Relaxed structures: amorphous C85H15 at 2.180 g/cm³

A learned potential made each cell by melting and quenching, and DFT then relaxed it at 0 K.

A cell of the glass, at a fixed density (C98H18), relaxed in r2SCAN+rVV10:
116
Lattice="9.692 0 0 0 9.692 0 0 0 9.692" pbc="T T T"
C 8.619 6.647 0.056
C 6.941 1.99 0.209
C 7.762 4.344 0.241
C 1.678 2.312 0.3
H 9.684 6.713 0.26
H 4.815 0.432 0.831
C 2.784 3.207 0.754
C 0.53 2.668 0.934
C 5.297 7.701 0.852
C 0.715 8.773 0.909
C 1.911 9.556 0.851
H 9.351 2.035 1.002
C 7.78 7.343 1.047
C 6.377 6.841 1.167
H 6.792 9.552 1.184
H 5.299 3.034 1.314
C 2.059 4.388 1.456
C 7.237 1.84 1.578
C 4.044 7.508 1.559
C 0.735 3.88 1.697
C 7.263 4.516 1.651
C 6.122 5.538 1.67
C 3.728 6.162 1.732
C 3.436 2.312 1.793
C 4.78 5.23 1.816
C 2.359 5.691 1.824
C 0.366 7.797 1.885
C 7.129 0.429 2.039
C 4.741 2.501 2.058
C 2.7 9.65 2.054
H 4.467 4.296 2.212
C 8.593 7.842 2.272
C 7.336 3.167 2.395
C 1.27 6.673 2.544
C 3.428 8.488 2.543
C 2.912 1.239 2.631
C 0.033 4.497 2.696
C 8.063 9.215 2.848
C 8.303 4.38 2.88
H 5.942 8.522 2.99
H 8.43 7.111 3.067
H 1.932 7.22 3.205
C 6.623 9.29 3.298
C 5.27 2.374 3.361
C 0.635 5.618 3.446
H 1.051 9.688 3.377
C 6.448 3.073 3.551
H 4.565 6.199 3.845
C 8.739 0.329 3.896
C 3.905 8.255 3.853
C 0.382 0.538 4.025
C 3.191 1.452 4.043
C 7.72 4.911 4.177
C 4.42 2.024 4.372
C 4.649 7.151 4.358
H 0.376 7.933 4.357
C 6.669 4.018 4.519
C 6.534 0.209 4.635
H 3.76 9.075 4.562
C 0.829 5.885 4.813
C 7.795 0.792 4.884
C 0.906 1.354 5.05
C 7.69 6.009 5.076
C 2.304 1.498 5.156
C 0.337 7.226 5.197
C 5.548 7.131 5.443
C 8.544 7.058 5.544
C 5.882 4.47 5.601
C 4.588 2.264 5.811
C 5.646 9.62 5.751
C 9.613 2.041 5.875
C 1.528 5.259 5.925
C 6.362 5.887 5.866
C 8.242 1.565 5.979
C 4.938 3.689 6.219
C 5.88 8.267 6.189
C 3.125 2.025 6.337
C 1.491 3.938 6.35
C 0.926 7.925 6.373
C 0.218 3.249 6.467
C 2.472 6.109 6.641
C 8.297 7.934 6.622
C 5.154 1.034 6.671
C 2.716 3.381 6.763
C 2.244 7.481 6.847
H 6.579 6.007 6.931
C 3.827 4.191 6.956
C 7.497 1.924 7.132
C 9.579 8.506 7.084
C 6.975 8.166 7.243
C 3.693 0.991 7.311
C 3.61 5.555 7.292
C 9.017 3.795 7.442
H 1.207 1.245 7.535
C 6.239 1.409 7.629
C 3.171 8.19 7.639
H 0.082 5.806 7.658
C 2.869 9.566 7.804
C 8.021 2.937 7.957
C 9.103 5.047 8.035
C 4.479 6.283 8.111
C 1.471 0.413 8.189
C 4.325 7.656 8.28
C 0.239 9.249 8.285
H 5.287 5.746 8.603
C 6.828 8.298 8.588
C 3.565 0.747 8.826
C 6.068 1.252 8.997
C 8.37 5.353 9.169
C 5.361 8.48 9.208
C 7.542 3.14 9.272
C 4.921 0.337 9.444
C 2.097 0.954 9.486
C 8.082 8.078 9.464
C 9.369 8.928 9.484
H 3.52 3.501 9.689

A cell of the glass, at a fixed density (C93H16), relaxed in r2SCAN+rVV10:
109
Lattice="9.5212 0 0 0 9.5212 0 0 0 9.5212" pbc="T T T"
C 8.041 1.148 0.105
C 1.157 1.486 0.348
C 9.22 1.801 0.414
C 6.88 2.002 0.403
C 3.454 2.669 0.368
C 7.765 7.374 0.39
C 1.556 3.944 0.594
C 3.948 4.256 0.607
H 5.952 8.174 0.778
C 8.845 3.062 0.854
C 2.51 4.901 0.85
C 7.448 3.248 0.957
C 0.251 4.067 1.016
C 4.017 7.409 1.165
C 7.085 4.562 1.495
C 9.355 5.27 1.514
C 2.049 6.115 1.478
C 5.253 7.907 1.558
C 1.783 1.435 1.733
C 2.997 2.123 1.726
C 8.033 5.533 1.768
C 0.696 6.311 1.761
C 4.664 4.243 1.907
C 2.906 7.144 1.928
C 7.957 7.085 1.954
C 5.892 4.701 2.236
C 9.413 7.423 2.197
C 5.692 7.72 2.821
C 0.221 8.544 2.909
C 1.138 1.661 3.017
C 3.173 2.76 2.981
C 4.102 3.762 3.112
C 7.146 7.665 3.171
C 2.568 7.77 3.157
C 8.776 0.06 3.285
C 9.36 1.372 3.539
H 8.084 5.162 3.632
C 1.472 8.461 3.621
C 7.524 9.057 3.621
C 6.056 4.721 3.684
C 2.004 2.535 3.751
C 4.927 7.63 4.031
C 4.938 4.136 4.244
C 7.237 5.3 4.312
C 3.491 7.67 4.259
C 8.839 2.377 4.405
H 2.921 4.983 4.543
C 7.103 6.819 4.546
C 6.592 0.025 4.575
C 1.512 3.451 4.661
H 3.201 6.724 4.737
C 0.146 3.447 4.853
C 1.775 9.04 4.933
C 5.49 8.701 5.039
C 7.574 2.333 5.083
C 6.636 1.25 5.186
C 5.721 7.148 5.166
C 3.13 8.747 5.222
C 2.379 4.463 5.351
C 4.683 3.66 5.567
C 9.171 4.487 5.653
C 7.718 4.688 5.689
C 7.932 7.071 5.737
C 0.872 0.238 5.792
C 4.31 9.27 5.782
C 7.113 3.371 5.854
C 5.654 1.613 6.129
C 3.419 3.622 6.053
H 1.252 1.177 6.197
C 1.736 5.536 6.258
C 9.213 9.331 6.329
C 5.795 3.043 6.412
C 0.342 5.385 6.442
C 5.247 6.46 6.438
C 8.676 7.973 6.369
C 4.563 0.899 6.566
C 7.615 5.856 6.656
C 2.516 6.535 6.855
C 3.99 6.385 7.042
C 3.002 2.815 7.168
C 6.263 5.881 7.257
C 8.695 0.576 7.442
H 8.864 1.649 7.397
H 5.63 3.265 7.454
C 8.87 5.93 7.499
C 3.699 1.523 7.633
H 1.298 3.973 7.688
H 2.873 0.829 7.805
C 8.955 7.431 7.768
C 1.996 7.562 7.763
C 1.948 3.153 7.935
C 0.766 7.839 8.223
C 5.979 5.014 8.349
H 8.915 5.304 8.398
H 6.02 0.845 8.46
C 4.025 6.089 8.457
C 8.166 0.077 8.618
H 6.787 4.366 8.666
C 2.914 8.133 8.727
C 8.097 8.176 8.853
C 4.376 1.872 9.012
C 4.718 4.984 8.97
H 0.746 8.505 9.074
H 1.343 0.633 9.219
C 5.696 1.584 9.198
C 1.983 2.738 9.349
C 3.704 7.197 9.272
H 2.701 9.039 9.268
H 7.683 6.38 9.501

A cell of the glass, at a fixed density (C98H18), relaxed in r2SCAN+rVV10:
116
Lattice="9.692 0 0 0 9.692 0 0 0 9.692" pbc="T T T"
H 4.186 2.294 0.1
C 8.709 3.087 0.13
C 1.633 5.25 0.227
H 9.066 7.14 0.321
C 4.793 8.137 0.318
C 2.319 7.595 0.719
H 2.935 1.048 0.801
C 6.575 4.74 0.837
H 9.323 9.498 0.839
H 5.832 5.523 0.942
C 8.939 4.181 0.961
C 7.414 8.731 1.132
C 0.648 4.498 1.23
C 1.57 3.242 1.288
C 2.747 5.294 1.255
C 7.836 4.919 1.48
C 3.094 6.582 1.565
C 8.819 8.959 1.636
C 2.84 3.914 1.712
C 5.115 8.021 1.68
C 1.464 8.464 1.658
C 2.803 0.926 1.858
H 1.203 2.519 2.006
C 0.174 7.892 2.056
C 6.388 8.538 2.077
C 1.727 0.005 2.224
H 0.728 5.005 2.187
C 7.866 5.94 2.394
H 6.984 6.556 2.42
C 4.21 7.106 2.363
C 3.697 3.222 2.551
C 3.43 1.79 2.692
C 8.997 0.156 2.854
C 0.659 0.563 3.113
C 0.173 7.129 3.252
C 8.876 6.1 3.419
C 6.806 8.876 3.438
C 4.44 3.935 3.535
C 4.631 6.437 3.477
C 7.787 0.328 3.564
H 2.821 5.315 3.704
C 7.379 1.659 3.947
C 6.035 2.078 3.95
C 5.657 3.481 4.038
C 3.87 5.255 3.995
C 3.542 1.404 4.079
H 1.68 8.438 4.054
C 1.001 1.417 4.217
C 8.388 2.661 4.202
C 5.79 6.756 4.235
C 8.939 5.036 4.281
C 1.078 7.567 4.274
C 7.93 4.001 4.376
C 4.922 1.287 4.532
C 6.489 8.036 4.46
C 0.065 2.388 4.629
C 6.599 4.406 4.584
C 2.397 1.338 4.836
H 3.905 5.275 5.091
C 6.337 5.776 5.067
C 0.272 4.743 5.204
C 0.536 3.417 5.551
C 1.071 7.125 5.561
H 3.503 8.028 5.558
C 5.129 0.755 5.746
H 8.252 7.927 5.681
C 7.168 7.956 5.84
C 0.749 5.809 5.938
H 7.245 1.139 6.033
C 2.67 1.293 6.259
C 6.572 6.638 6.282
H 0.096 9.429 6.352
C 6.4 0.661 6.53
C 3.18 8.018 6.609
C 4.024 0.741 6.737
C 1.148 3.158 6.779
C 1.615 7.86 6.785
C 6.785 8.93 6.974
C 1.944 2.022 7.16
C 1.184 5.535 7.198
C 5.574 6.871 7.166
C 0.534 8.836 7.158
H 3.303 3.712 7.299
C 3.288 6.729 7.354
C 4.02 9.044 7.404
C 4.424 6.043 7.535
C 1.262 4.265 7.641
C 5.513 8.335 7.641
C 6.002 1.461 7.753
C 4.671 1.644 7.816
H 6.612 4.85 7.795
C 1.873 6.677 7.828
C 4.567 4.813 8.244
C 7.915 9.022 8.233
C 9.375 8.4 8.278
C 8.168 0.786 8.433
C 3.458 3.826 8.378
C 5.831 4.405 8.409
H 9.15 6.289 8.519
C 0.679 9.684 8.497
C 7.152 1.729 8.552
C 2.346 1.802 8.642
C 3.179 9.123 8.637
C 2.059 0.307 8.714
C 9.467 1.118 8.721
C 3.789 2.351 8.773
C 1.966 4.109 8.888
C 9.616 7.111 9.078
C 5.787 8.391 9.093
C 0.086 2.333 9.303
C 1.419 6.704 9.331
C 7.405 2.814 9.362
C 1.483 2.765 9.505
C 7.098 8.627 9.453
C 6.422 3.801 9.563
C 3.404 8.251 9.643

A cell of the glass, at a fixed density (C93H16), relaxed in r2SCAN+rVV10:
109
Lattice="9.5212 0 0 0 9.5212 0 0 0 9.5212" pbc="T T T"
H 2.834 8.29 0.088
C 8.609 0.363 0.314
C 1.037 7.121 0.297
C 5.748 7.322 0.418
H 6.088 1.084 0.475
C 6.623 8.483 0.515
H 1.645 4.824 0.57
C 8.514 6.029 0.605
C 2.65 1.339 0.801
C 2.095 7.892 0.777
C 0.886 4.091 0.866
C 7.074 4.152 0.854
C 1.268 1.026 0.98
C 4.952 2.755 0.991
C 9.496 6.855 1.181
C 7.67 5.293 1.43
C 5.987 3.618 1.469
H 4.447 6.04 1.52
C 5.123 6.89 1.585
C 8.237 0.208 1.694
C 7.072 8.906 1.848
C 3.488 1.015 1.899
C 4.353 2.145 2.142
C 1.275 3.601 2.14
C 2.243 8.191 2.163
C 0.845 0.931 2.297
C 0.087 6.988 2.569
C 3.214 9.293 2.647
C 9.102 0.633 2.716
C 7.585 5.493 2.821
C 5.476 7.367 2.829
C 5.821 3.83 2.89
C 6.383 8.487 2.961
H 1.565 1.122 3.065
C 1.383 7.372 3.051
C 1.841 3.338 3.221
C 4.748 2.977 3.287
C 8.498 6.481 3.411
H 7.846 2.935 3.628
C 6.68 4.712 3.573
H 3.937 6.361 3.947
C 3.761 9.106 3.874
C 4.946 6.769 4
C 9.179 0.715 4.203
C 1.662 6.622 4.209
C 6.262 9.161 4.275
C 2.538 3.024 4.437
C 8.567 3.092 4.423
C 3.971 3.198 4.45
H 3.308 8.296 4.439
C 4.911 0.126 4.604
C 8.116 6.925 4.647
C 9.338 1.97 4.736
C 1.388 5.747 5.043
C 6.942 4.725 5.079
C 0.018 9.087 5.052
C 5.596 6.685 5.222
C 8.36 4.164 5.259
C 7.127 9.028 5.32
C 7.028 6.24 5.425
C 8.396 8.177 5.401
H 1.997 0.101 5.503
C 1.922 2.657 5.723
C 4.641 3.554 5.672
C 1.171 8.97 5.744
C 4.618 0.547 5.87
C 0.631 2.158 5.901
C 5.932 4.006 5.977
H 3.593 0.793 6.104
C 9.125 4.784 6.344
C 0.903 5.298 6.28
H 3.755 8.342 6.28
C 4.984 6.686 6.469
C 3.669 7.324 6.631
C 6.808 9.436 6.645
C 1.302 7.991 6.79
C 2.672 2.696 6.927
C 3.988 3.193 6.9
C 5.502 0.403 6.965
C 7.368 6.467 6.95
C 2.431 7.073 7.047
C 8.362 7.772 6.952
H 8.564 1.441 7.081
C 0.078 1.744 7.097
C 6.146 3.763 7.41
C 0.212 7.523 7.445
C 8.201 5.214 7.53
C 1.725 5.835 7.531
C 5.933 6.645 7.497
C 7.645 8.903 7.583
C 4.879 3.219 7.977
C 7.346 4.079 8.01
H 2.352 5.056 7.974
C 2.17 2.138 8.137
C 0.841 1.58 8.234
C 5.109 0.269 8.265
H 4.066 0.29 8.531
C 0.665 6.476 8.457
C 9.067 5.509 8.793
H 4.398 6.221 8.834
C 5.375 6.701 8.772
C 7.518 9.256 8.994
C 3.062 2.115 9.23
C 4.385 2.716 9.22
C 6.131 0.248 9.307
C 7.918 3.534 9.296
H 7.871 2.45 9.364
C 0.335 0.976 9.456
C 9.342 4.148 9.484
